Relaxed structures from a DFT study of interstitial H in amorphous InGaZnO4 of low density (5.53 g/cm³)

They can include metastable forms and reference structures, such as a clean host or a free molecule. Learned potentials proposed many of the starting structures, and made any amorphous part.

A periodic cell (Ga24HIn24O96Zn24, charge +1), relaxed in r2SCAN:
169
Lattice="13.1425 0 0 0 13.1425 0 0 0 13.1425" pbc="T T T"
Zn 5.366 4.397 0.032
O 3.704 0.057 0.12
Zn 9.765 7.207 0.226
Zn 7.512 2.092 0.266
O 5.412 10.74 0.324
O 11.293 1.065 0.384
O 3.555 5.095 0.56
O 11.289 4.088 0.869
Ga 8.35 9.606 0.931
Ga 6.634 12.08 0.9
O 4.093 7.834 1.181
O 6.987 8.356 1.195
In 11.636 10.182 1.201
Zn 2.399 3.579 1.26
In 12.778 5.46 1.312
Ga 2.254 8.342 1.253
O 2.823 10.123 1.332
O 0.849 12.954 1.285
O 6.18 5.417 1.445
Ga 5.31 9.239 1.467
O 8.106 11.256 1.499
O 10.012 8.916 1.552
Ga 12.302 0.436 1.744
In 9.404 4.134 1.804
O 9.012 6.222 1.782
Zn 3.974 0.623 1.942
Ga 4.49 6.134 1.918
O 8.091 2.422 2.095
O 0.236 9.518 2.172
O 5.932 0.02 2.281
O 3.652 2.453 2.272
Ga 7.203 6.772 2.251
O 11.572 11.925 2.273
In 1.6 11.351 2.408
O 1.017 4.289 2.495
O 1.53 7.134 2.581
O 11.926 6.809 2.854
O 12.299 1.691 3.098
O 5.638 9.92 3.145
In 10.02 7.776 3.284
O 3.628 5.192 3.353
O 5.48 6.992 3.374
Ga 0.11 8.074 3.367
O 3.351 12.464 3.362
In 6.964 1.581 3.556
O 10.207 4.041 3.738
Ga 3.924 3.371 3.798
O 7.991 7.57 3.792
Ga 1.651 5.501 3.86
In 5.331 11.791 3.899
In 10.521 2.018 4.179
O 11.025 9.541 4.18
O 0.776 11.798 4.216
In 0.286 2.944 4.311
O 5.594 3.003 4.449
In 11.888 11.422 4.35
Zn 11.408 5.402 4.471
Zn 6.293 8.626 4.467
O 2.354 3.43 4.831
O 0.063 4.96 4.848
Ga 4.21 6.554 4.763
O 6.176 0.268 4.973
O 8.643 1.592 4.996
O 10.888 13.14 4.953
O 2.416 6.512 5.196
O 10.368 6.893 5.248
O 0.219 8.276 5.18
In 2.327 12.917 5.167
Zn 8.421 6.649 5.539
O 4.601 8.229 5.55
O 0.96 1.279 5.823
O 11.748 2.539 5.849
O 5.324 10.899 5.802
Zn 9.165 12.946 5.88
O 3.654 1.325 6.017
Zn 6.138 4.198 5.967
In 11.48 8.589 5.982
O 8.034 11.479 5.97
O 5.003 5.632 6.153
Ga 5.461 1.38 6.266
O 8.012 4.921 6.306
O 7.354 8.137 6.291
Zn 8.463 2.905 6.387
Ga 2.32 2.498 6.452
Zn 1.472 7.474 6.517
In 3.733 9.811 6.565
O 12.343 11.437 6.644
O 2.658 11.579 6.637
In 12.165 0.508 6.675
Zn 8.143 9.768 6.923
Ga 6.481 11.806 6.898
O 6.587 2.62 7.008
In 5.72 7.25 7.255
O 9.992 9.448 7.303
Zn 0.965 10.918 7.365
O 1.919 9.158 7.507
Zn 11.642 3.322 7.603
O 5.606 0.091 7.654
O 10.124 13.052 7.661
O 11.982 8.009 7.928
O 9.597 3.181 7.969
O 2.202 3.293 8.021
Zn 10.854 11.216 8.03
O 4.641 8.725 8.254
O 7.012 10.713 8.334
In 8.223 4.997 8.41
O 1.485 6.73 8.406
O 12.222 1.493 8.54
O 12.47 4.677 8.584
Ga 10.262 8.106 8.619
Zn 1.29 4.834 8.761
O 6.612 6.266 8.829
O 9.857 6.284 8.784
O 1.099 11.895 9.04
In 9.626 1.387 9.073
Ga 0.1 7.655 9.169
Ga 5.921 0.842 9.29
In 2.795 8.62 9.45
O 5.036 2.495 9.551
O 7.682 0.74 9.717
Zn 3.09 2.737 9.68
Ga 11.309 5.469 9.726
In 5.705 9.953 9.659
O 11.418 10.656 9.764
In 2.936 12.313 9.917
Ga 0.107 1.199 10.023
O 9.389 8.857 10.005
O 7.751 3.945 10.19
O 3.785 10.396 10.156
O 1.998 1.17 10.3
O 0.828 8.967 10.273
Zn 5.477 6.709 10.4
O 12.197 6.908 10.482
O 4.855 13.018 10.46
O 2.192 4.326 10.559
O 3.612 7.175 10.632
Ga 6.004 3.559 10.671
In 0.158 10.988 10.697
O 6.414 8.423 10.831
O 10.506 4.477 11.013
O 9.995 1.345 11.092
O 12.738 2.681 11.081
Ga 8.14 8.072 11.137
Ga 10.273 10.144 11.179
O 12.865 13.025 11.321
O 5.31 5.077 11.359
Zn 8.348 13.112 11.367
Ga 8.759 4.706 11.541
Ga 1.004 3.577 11.783
O 2.013 11.62 11.795
O 9.642 11.758 11.777
O 8.58 6.477 11.92
In 2.623 6.054 12.025
Zn 13.003 8.119 12.02
Zn 11.049 13.027 12.012
Zn 5.109 0.814 12.168
In 10.998 2.821 12.345
H 11.681 6.302 12.314
O 11.941 9.89 12.29
O 5.875 2.65 12.374
O 9.005 9.133 12.402
In 1.634 0.429 12.576
O 0.775 5.13 12.721
O 7.006 0.245 12.768
O 1.564 7.77 12.827
O 8.806 3.51 12.932
Zn 3.572 11.159 12.895
O 1.783 2.439 12.982
O 11.676 6.886 13.093

A periodic cell (Ga24HIn24O96Zn24, charge +1), relaxed in HSE06:
169
Lattice="13.1425 0 0 0 13.1425 0 0 0 13.1425" pbc="T T T"
Zn 5.362 4.42 0.016
O 3.694 0.066 0.133
Zn 9.778 7.199 0.234
Zn 7.503 2.103 0.275
O 11.303 1.073 0.372
O 5.408 10.748 0.359
O 3.559 5.123 0.546
O 11.279 4.086 0.85
Ga 8.363 9.611 0.942
Ga 6.633 12.087 0.925
Zn 2.394 3.594 1.239
O 4.111 7.858 1.205
O 7.004 8.365 1.21
In 11.625 10.2 1.203
In 12.762 5.445 1.29
Ga 2.278 8.337 1.257
O 2.773 10.128 1.347
O 0.829 12.946 1.277
O 6.179 5.437 1.434
Ga 5.34 9.247 1.49
O 8.108 11.259 1.496
O 10.02 8.928 1.57
Ga 12.291 0.445 1.747
In 9.409 4.124 1.799
O 9.018 6.207 1.777
Ga 4.499 6.146 1.916
Zn 3.969 0.629 1.959
O 8.072 2.442 2.104
Ga 7.218 6.768 2.244
O 0.181 9.552 2.218
O 5.928 0.022 2.299
O 3.641 2.465 2.255
O 11.552 11.936 2.271
In 1.565 11.356 2.416
O 1.014 4.319 2.472
O 1.544 7.177 2.598
O 11.928 6.814 2.84
O 12.296 1.7 3.102
O 5.657 9.942 3.159
O 3.623 5.205 3.339
In 10.029 7.793 3.293
O 5.488 6.988 3.378
Ga 0.105 8.08 3.366
O 3.341 12.461 3.369
In 6.964 1.595 3.566
O 10.222 4.024 3.717
Ga 3.923 3.385 3.772
Ga 1.647 5.513 3.841
O 8.009 7.554 3.781
In 5.317 11.801 3.917
In 10.533 2.02 4.202
O 10.985 9.559 4.231
O 0.743 11.832 4.202
In 0.291 2.942 4.31
In 11.871 11.423 4.346
O 5.593 3.023 4.41
Zn 11.412 5.4 4.446
Zn 6.296 8.616 4.459
O 2.357 3.409 4.809
O 0.068 4.947 4.821
Ga 4.203 6.561 4.758
O 6.173 0.28 4.963
O 8.651 1.6 4.993
O 10.892 13.139 4.96
O 2.411 6.508 5.185
O 10.372 6.89 5.236
O 0.19 8.262 5.181
In 2.31 12.918 5.157
Zn 8.426 6.64 5.531
O 4.597 8.234 5.54
O 0.966 1.283 5.809
O 5.308 10.918 5.815
O 11.76 2.533 5.853
Zn 6.127 4.196 5.944
Zn 9.168 12.949 5.887
O 3.652 1.304 6.025
In 11.466 8.571 5.994
O 8.031 11.487 5.995
O 5.004 5.641 6.139
Ga 5.454 1.354 6.276
O 8.006 4.918 6.321
O 7.352 8.132 6.278
Ga 2.329 2.492 6.435
Zn 8.443 2.901 6.4
Zn 1.463 7.466 6.511
In 3.737 9.8 6.562
O 2.639 11.54 6.567
In 12.172 0.507 6.668
O 12.351 11.46 6.654
Zn 8.151 9.761 6.918
Ga 6.478 11.786 6.919
O 6.562 2.617 6.984
In 5.724 7.244 7.234
O 9.994 9.436 7.321
Zn 0.976 10.913 7.364
O 1.936 9.144 7.507
Zn 11.633 3.286 7.631
O 5.625 0.083 7.666
O 10.127 13.065 7.675
O 11.979 8.014 7.939
O 9.582 3.157 7.982
O 2.224 3.3 7.995
Zn 10.871 11.223 8.037
O 4.64 8.696 8.242
O 6.997 10.683 8.34
In 8.219 5.01 8.414
O 1.468 6.725 8.402
O 12.274 1.478 8.52
O 12.459 4.668 8.583
Ga 10.267 8.105 8.637
Zn 1.283 4.824 8.743
O 6.604 6.266 8.806
O 9.854 6.284 8.786
O 1.143 11.863 9.05
In 9.583 1.374 9.078
Ga 0.097 7.648 9.175
Ga 5.911 0.832 9.305
In 2.791 8.617 9.438
O 5.045 2.488 9.559
In 5.7 9.905 9.646
O 7.669 0.725 9.737
Zn 3.089 2.738 9.661
Ga 11.308 5.464 9.723
O 11.433 10.661 9.776
Ga 0.121 1.199 10.023
O 9.414 8.851 10.033
In 2.945 12.304 9.952
O 3.793 10.388 10.106
O 7.749 3.968 10.188
O 2.004 1.165 10.298
O 0.829 8.96 10.275
Zn 5.467 6.704 10.383
O 12.198 6.896 10.483
O 4.844 13.026 10.474
O 2.184 4.323 10.552
O 3.596 7.175 10.625
Ga 6.01 3.556 10.671
In 0.173 10.988 10.687
O 6.433 8.41 10.826
O 10.506 4.467 11.004
O 9.995 1.343 11.079
O 12.738 2.672 11.083
Ga 8.154 8.075 11.158
Ga 10.291 10.147 11.188
O 5.313 5.073 11.341
O 12.88 13.017 11.308
Zn 8.345 13.098 11.389
Ga 8.768 4.705 11.542
Ga 1.006 3.569 11.774
O 2.021 11.623 11.804
O 9.657 11.756 11.776
O 8.599 6.475 11.918
In 2.613 6.053 12.014
Zn 13.021 8.137 12.027
Zn 11.061 13.037 11.996
Zn 5.109 0.818 12.183
In 10.996 2.817 12.333
H 11.698 6.337 12.289
O 11.949 9.899 12.306
O 5.878 2.659 12.374
O 9.017 9.131 12.42
In 1.629 0.425 12.584
O 0.788 5.116 12.723
O 7.003 0.244 12.787
O 1.575 7.76 12.841
O 8.81 3.508 12.929
O 1.775 2.431 12.973
Zn 3.561 11.175 12.952
O 11.69 6.888 13.087

A periodic cell (Ga24HIn24O96Zn24, net moment 1 μB), relaxed in r2SCAN:
169
Lattice="13.1425 0 0 0 13.1425 0 0 0 13.1425" pbc="T T T"
O 3.705 0.06 0.076
Zn 5.38 4.357 0.085
O 11.327 1.141 0.335
Zn 7.59 2.089 0.294
Zn 10.12 7.048 0.317
O 11.98 7.482 0.363
O 5.392 10.747 0.36
O 3.594 5.09 0.58
O 11.335 4.37 0.733
Ga 6.625 12.09 0.912
Ga 8.401 9.648 1.003
O 4.17 7.849 1.143
Ga 2.34 8.302 1.073
In 11.748 9.84 1.072
O 7.042 8.356 1.204
O 2.667 10.117 1.229
Zn 2.332 3.636 1.268
In 12.9 5.715 1.287
O 0.857 12.969 1.254
O 6.227 5.423 1.441
Ga 5.388 9.231 1.476
O 9.975 8.887 1.621
O 8.028 11.26 1.634
Ga 12.259 0.327 1.666
In 9.531 4.13 1.816
O 9.099 6.196 1.824
Zn 3.932 0.616 1.903
Ga 4.521 6.141 1.913
O 11.527 11.781 2.015
O 8.213 2.353 2.137
O 3.602 2.448 2.238
Ga 7.285 6.754 2.216
O 5.888 0.036 2.272
O 1.443 7.194 2.293
In 1.536 11.337 2.408
O 0.947 4.302 2.548
O 0.064 9.662 2.557
O 12.182 1.603 3.021
O 11.969 6.763 3.067
O 5.609 9.889 3.179
O 3.64 5.165 3.333
O 3.315 12.451 3.31
O 5.468 6.98 3.368
In 10.042 7.761 3.355
Ga 0.225 8.015 3.424
In 6.948 1.55 3.533
Ga 3.964 3.355 3.745
O 10.314 3.967 3.732
O 7.989 7.507 3.805
In 5.283 11.767 3.901
In 10.402 1.898 4.101
Ga 1.645 5.193 4.07
In 11.801 11.327 4.093
O 0.601 12.074 4.085
In 0.125 2.817 4.282
O 10.764 9.569 4.338
O 5.619 3.003 4.408
Zn 11.436 5.384 4.54
Zn 6.293 8.563 4.459
Ga 4.168 6.528 4.713
O 2.368 3.455 4.785
O 10.793 13.009 4.847
O 6.12 0.249 4.946
H 2.405 10.302 4.876
O 8.57 1.538 5.014
O 0.034 4.755 5.04
O 2.324 6.584 5.036
In 2.239 12.976 5.057
O 0.19 8.282 5.235
O 10.348 6.848 5.332
O 4.578 8.167 5.549
Zn 8.402 6.609 5.566
O 0.91 1.341 5.773
O 11.603 2.384 5.823
O 5.236 10.924 5.834
Zn 9.112 12.852 5.83
O 3.601 1.32 5.958
Zn 6.082 4.185 5.99
In 11.441 8.602 6.022
O 7.939 11.427 5.955
O 4.885 5.583 6.137
Ga 5.409 1.332 6.248
O 7.962 4.874 6.311
O 7.297 8.091 6.291
Ga 2.283 2.517 6.407
Zn 8.403 2.853 6.402
O 2.495 11.523 6.437
Zn 1.448 7.45 6.508
In 3.666 9.764 6.484
In 12.08 0.405 6.601
O 12.31 11.391 6.635
Zn 8.099 9.723 6.901
Ga 6.425 11.762 6.941
O 6.51 2.581 7.003
In 5.634 7.215 7.243
O 9.924 9.418 7.361
Zn 0.894 10.854 7.364
Zn 11.609 3.272 7.527
O 1.925 9.135 7.542
O 10.074 13.03 7.602
O 5.545 0.072 7.664
O 9.549 3.167 7.96
O 2.205 3.284 7.985
O 11.966 8.036 7.958
Zn 10.806 11.191 7.994
O 4.644 8.785 8.229
O 1.446 6.66 8.31
In 8.239 4.974 8.419
O 7.025 10.702 8.363
O 12.196 1.438 8.496
O 12.424 4.615 8.526
Zn 1.237 4.793 8.717
Ga 10.254 8.095 8.664
O 6.551 6.168 8.75
O 9.855 6.275 8.804
O 1.23 11.79 9.023
In 9.684 1.364 9.051
Ga 0.134 7.631 9.13
Ga 5.925 0.897 9.26
In 2.822 8.699 9.496
O 5.046 2.547 9.559
Zn 3.094 2.737 9.65
O 7.686 0.816 9.679
Ga 11.327 5.437 9.718
In 5.765 9.873 9.693
O 11.424 10.741 9.715
Ga 0.113 1.25 9.984
In 2.989 12.309 9.966
O 9.504 8.82 10.12
O 2.005 1.177 10.246
O 0.832 8.951 10.229
O 7.709 4.085 10.279
O 3.888 10.388 10.31
Zn 5.551 6.666 10.36
O 2.2 4.326 10.509
O 12.299 6.809 10.458
O 3.684 7.126 10.45
O 4.88 13.081 10.457
Ga 5.985 3.599 10.71
In 0.162 10.988 10.677
O 6.534 8.326 10.816
O 10.46 4.413 10.921
O 12.771 2.75 11.033
O 10.004 1.43 11.071
Ga 10.303 10.245 11.166
Zn 8.336 0.053 11.335
Ga 8.251 8.125 11.312
O 12.888 13.071 11.266
O 5.206 5.088 11.406
Ga 8.801 4.765 11.604
O 9.651 11.882 11.663
Ga 1.028 3.626 11.782
O 2.003 11.641 11.778
In 2.799 5.995 11.921
Zn 13.086 7.896 11.961
Zn 11.07 13.097 11.963
O 8.787 6.537 12.069
Zn 5.137 0.833 12.181
O 11.974 10.012 12.178
In 11.053 2.901 12.328
O 5.931 2.662 12.401
O 8.961 9.401 12.418
In 1.619 0.451 12.553
O 1.795 7.792 12.571
O 7.027 0.258 12.787
O 0.917 5.168 12.752
Zn 3.557 11.142 12.875
O 1.805 2.464 12.96
O 8.848 3.537 12.977

A periodic cell (Ga24HIn24O96Zn24, net moment 1 μB), relaxed in HSE06:
169
Lattice="13.1425 0 0 0 13.1425 0 0 0 13.1425" pbc="T T T"
O 3.697 0.074 0.096
Zn 5.373 4.386 0.055
O 11.332 1.139 0.332
Zn 7.575 2.102 0.3
Zn 10.109 7.035 0.311
O 11.967 7.441 0.36
O 5.388 10.756 0.388
O 3.592 5.118 0.556
O 11.333 4.338 0.742
Ga 6.623 12.095 0.934
Ga 8.403 9.647 0.996
Ga 2.326 8.309 1.091
In 11.729 9.871 1.084
Zn 2.332 3.647 1.247
O 4.159 7.876 1.169
O 7.042 8.368 1.213
In 12.885 5.698 1.273
O 2.641 10.125 1.257
O 0.841 12.958 1.253
O 6.217 5.446 1.421
Ga 5.393 9.24 1.497
O 9.978 8.9 1.627
O 8.042 11.262 1.609
Ga 12.253 0.338 1.674
In 9.529 4.119 1.811
O 9.091 6.179 1.812
Zn 3.934 0.628 1.924
Ga 4.522 6.158 1.899
O 11.521 11.794 2.034
O 8.181 2.376 2.138
O 3.603 2.464 2.225
Ga 7.288 6.754 2.203
O 5.888 0.035 2.291
O 1.438 7.208 2.311
In 1.511 11.339 2.423
O 0.95 4.317 2.53
O 0.052 9.66 2.534
O 12.182 1.604 3.038
O 11.953 6.768 3.053
O 5.631 9.917 3.187
O 3.643 5.182 3.313
In 10.044 7.773 3.35
O 3.305 12.46 3.323
O 5.474 6.984 3.359
Ga 0.203 8.021 3.414
In 6.95 1.559 3.542
Ga 3.972 3.378 3.719
O 10.309 3.952 3.72
O 8.003 7.497 3.787
In 5.266 11.779 3.918
In 10.419 1.904 4.136
Ga 1.649 5.197 4.051
In 11.786 11.343 4.103
O 0.586 12.071 4.09
In 0.134 2.814 4.285
O 10.787 9.57 4.346
O 5.626 3.024 4.366
Zn 6.301 8.559 4.443
Zn 11.435 5.378 4.51
Ga 4.168 6.537 4.701
O 2.382 3.459 4.766
O 6.117 0.26 4.94
O 10.796 13.013 4.868
O 8.579 1.545 5.011
O 0.036 4.746 5.007
O 2.332 6.567 5.036
H 2.375 10.395 4.99
In 2.224 12.982 5.053
O 0.173 8.263 5.226
O 10.35 6.848 5.314
O 4.587 8.171 5.532
Zn 8.408 6.604 5.552
O 0.925 1.357 5.752
O 11.619 2.381 5.838
O 5.214 10.948 5.848
Zn 9.112 12.861 5.848
O 3.602 1.307 5.966
Zn 6.087 4.184 5.956
In 11.435 8.574 6.018
O 7.938 11.435 5.974
O 4.904 5.593 6.112
Ga 5.406 1.312 6.259
O 7.966 4.876 6.322
O 7.307 8.091 6.275
Ga 2.302 2.526 6.388
Zn 8.39 2.854 6.41
O 2.486 11.505 6.397
Zn 1.447 7.449 6.496
In 3.678 9.747 6.48
In 12.077 0.412 6.617
O 12.325 11.428 6.664
Zn 8.113 9.721 6.902
O 6.494 2.583 6.976
Ga 6.423 11.746 6.954
In 5.654 7.205 7.215
O 9.937 9.41 7.363
Zn 0.909 10.856 7.378
O 1.945 9.131 7.533
Zn 11.604 3.239 7.572
O 10.075 13.042 7.627
O 5.569 0.067 7.674
O 9.537 3.147 7.975
O 2.23 3.3 7.96
O 11.969 8.036 7.954
Zn 10.829 11.193 8.009
O 4.648 8.738 8.212
O 1.436 6.666 8.306
In 8.239 4.988 8.419
O 7.009 10.675 8.362
O 12.241 1.43 8.49
O 12.422 4.612 8.538
Zn 1.24 4.793 8.704
O 6.555 6.176 8.733
Ga 10.265 8.094 8.67
O 9.858 6.274 8.803
O 1.245 11.78 9.042
In 9.632 1.356 9.064
Ga 0.132 7.637 9.13
Ga 5.914 0.878 9.28
In 2.821 8.687 9.476
O 5.057 2.533 9.563
Zn 3.095 2.743 9.633
O 7.671 0.79 9.706
Ga 11.33 5.441 9.722
In 5.753 9.829 9.667
O 11.443 10.723 9.731
Ga 0.126 1.238 9.989
In 2.988 12.302 9.988
O 9.512 8.815 10.122
O 2.012 1.175 10.243
O 0.844 8.95 10.221
O 3.884 10.386 10.217
O 7.722 4.087 10.266
Zn 5.535 6.663 10.341
O 12.289 6.824 10.45
O 2.193 4.326 10.508
O 3.666 7.136 10.472
O 4.863 13.081 10.472
Ga 6.002 3.589 10.701
In 0.177 10.978 10.681
O 6.54 8.323 10.805
O 10.476 4.418 10.933
O 12.772 2.728 11.046
O 10.005 1.423 11.063
Ga 10.317 10.232 11.172
Ga 8.253 8.12 11.303
O 12.904 13.056 11.266
Zn 8.333 0.024 11.362
O 5.227 5.078 11.375
Ga 8.81 4.756 11.598
O 9.669 11.868 11.659
Ga 1.031 3.611 11.774
O 2.018 11.643 11.79
In 2.761 6.009 11.922
O 8.783 6.529 12.05
Zn 13.066 7.902 11.971
Zn 11.08 13.1 11.953
Zn 5.134 0.835 12.193
O 11.982 10 12.197
In 11.053 2.892 12.327
O 5.93 2.67 12.396
O 8.97 9.38 12.419
In 1.616 0.444 12.564
O 1.772 7.788 12.599
O 7.021 0.256 12.803
O 0.913 5.147 12.751
Zn 3.545 11.17 12.945
O 1.799 2.451 12.952
O 8.854 3.533 12.971

A periodic cell (Ga24HIn24O96Zn24, charge -1), relaxed in r2SCAN:
169
Lattice="13.1425 0 0 0 13.1425 0 0 0 13.1425" pbc="T T T"
Zn 5.371 4.384 0.04
O 3.708 0.066 0.113
Zn 7.57 2.097 0.28
Zn 10.074 7.087 0.306
O 5.383 10.749 0.349
O 11.372 1.117 0.375
O 11.941 7.448 0.381
O 3.583 5.105 0.551
O 11.34 4.318 0.755
Ga 6.61 12.096 0.898
Ga 8.402 9.647 1.006
O 4.156 7.861 1.129
Ga 2.323 8.317 1.095
In 11.748 9.886 1.118
O 7.043 8.359 1.19
O 2.658 10.127 1.233
Zn 2.329 3.647 1.257
In 12.875 5.701 1.281
O 0.897 12.882 1.325
O 6.22 5.434 1.41
Ga 5.386 9.233 1.468
O 8.038 11.277 1.583
Ga 12.315 0.302 1.711
O 9.978 8.923 1.658
In 9.523 4.128 1.814
O 9.086 6.197 1.816
Zn 3.916 0.637 1.938
Ga 4.52 6.153 1.885
O 8.209 2.362 2.115
O 11.51 11.794 2.075
O 3.617 2.482 2.228
Ga 7.27 6.761 2.22
O 5.899 0.05 2.261
O 1.443 7.189 2.314
O 0.947 4.312 2.539
O 0.056 9.663 2.596
In 1.633 11.267 2.589
O 12.221 1.591 3.055
O 11.96 6.753 3.068
O 5.657 9.915 3.153
O 3.642 5.2 3.308
O 5.484 7.004 3.332
In 10.047 7.765 3.364
Ga 0.218 8.006 3.435
O 3.34 12.516 3.38
In 6.957 1.58 3.528
Ga 3.987 3.391 3.733
O 10.312 3.957 3.733
O 7.994 7.517 3.801
In 5.321 11.797 3.884
Ga 1.65 5.22 4.045
In 10.432 1.89 4.119
In 11.83 11.327 4.15
O 0.623 12.091 4.188
In 0.158 2.819 4.307
O 5.673 3.088 4.33
H 2.573 9.947 4.279
O 10.759 9.579 4.366
Zn 11.437 5.377 4.539
Zn 6.294 8.592 4.465
Ga 4.182 6.553 4.694
O 2.387 3.494 4.768
O 6.122 0.294 4.934
O 10.79 13.006 4.882
O 8.587 1.539 5.007
O 0.043 4.766 5.032
O 2.338 6.582 5.045
O 0.154 8.225 5.244
In 2.281 12.985 5.176
O 10.349 6.841 5.336
O 4.59 8.18 5.539
Zn 8.404 6.62 5.564
O 0.945 1.392 5.813
O 11.618 2.388 5.849
O 5.176 10.91 5.777
O 3.656 1.414 5.947
Zn 6.125 4.198 5.943
Zn 9.091 12.841 5.851
In 11.43 8.594 6.04
In 3.375 9.849 5.956
O 7.883 11.438 5.951
O 4.916 5.584 6.093
Ga 5.445 1.335 6.282
O 8.003 4.874 6.298
O 7.318 8.102 6.285
Ga 2.325 2.582 6.406
Zn 8.443 2.857 6.394
Zn 1.442 7.445 6.503
In 12.088 0.407 6.624
O 12.318 11.397 6.662
O 2.597 11.707 6.689
Zn 8.099 9.743 6.905
Ga 6.337 11.698 6.937
O 6.546 2.607 6.981
In 5.636 7.223 7.213
O 1.935 9.174 7.405
O 9.92 9.426 7.374
Zn 0.948 10.944 7.4
Zn 11.628 3.263 7.567
O 10.067 13.018 7.622
O 5.568 0.068 7.67
O 9.568 3.156 7.973
O 2.253 3.355 7.981
O 11.939 8.009 7.973
Zn 10.826 11.188 8.022
O 1.453 6.707 8.335
O 4.676 8.652 8.29
In 8.232 4.965 8.413
O 6.995 10.686 8.358
O 12.189 1.426 8.524
O 12.442 4.632 8.544
Zn 1.255 4.825 8.744
O 6.553 6.153 8.734
Ga 10.224 8.088 8.67
O 9.848 6.264 8.825
In 9.683 1.355 9.071
O 1.089 11.907 9.071
Ga 0.113 7.657 9.152
Ga 5.927 0.854 9.291
In 2.831 8.666 9.338
O 5.059 2.522 9.544
Zn 3.102 2.735 9.642
O 7.691 0.788 9.705
Ga 11.332 5.444 9.735
In 5.718 9.83 9.662
O 11.407 10.72 9.755
In 2.955 12.305 9.899
Ga 0.127 1.182 9.997
O 9.452 8.824 10.108
O 2.015 1.182 10.239
O 0.863 8.984 10.18
O 3.827 10.399 10.178
O 7.737 4.037 10.261
Zn 5.489 6.683 10.305
O 2.196 4.316 10.521
O 12.285 6.831 10.481
O 3.627 7.147 10.483
O 4.851 13.069 10.47
Ga 5.998 3.59 10.683
In 0.163 10.972 10.713
O 10.486 4.394 10.931
O 6.498 8.326 10.85
O 12.774 2.704 11.037
O 10.011 1.39 11.097
Ga 10.293 10.209 11.191
Ga 8.216 8.098 11.304
O 12.888 13.05 11.331
Zn 8.349 0.023 11.358
O 5.235 5.087 11.36
Ga 8.813 4.738 11.589
O 9.649 11.838 11.737
Ga 1.03 3.583 11.781
O 2.025 11.643 11.765
In 2.731 6.024 11.929
O 8.775 6.511 12.044
Zn 13.031 7.936 11.992
Zn 11.068 13.067 12.021
Zn 5.11 0.839 12.181
O 11.985 9.964 12.208
In 11.069 2.868 12.344
O 5.917 2.666 12.386
O 9.009 9.306 12.445
In 1.613 0.408 12.611
O 1.719 7.797 12.618
O 7.013 0.262 12.774
O 0.897 5.129 12.754
Zn 3.54 11.157 12.899
O 1.79 2.432 12.981
O 8.856 3.519 12.966
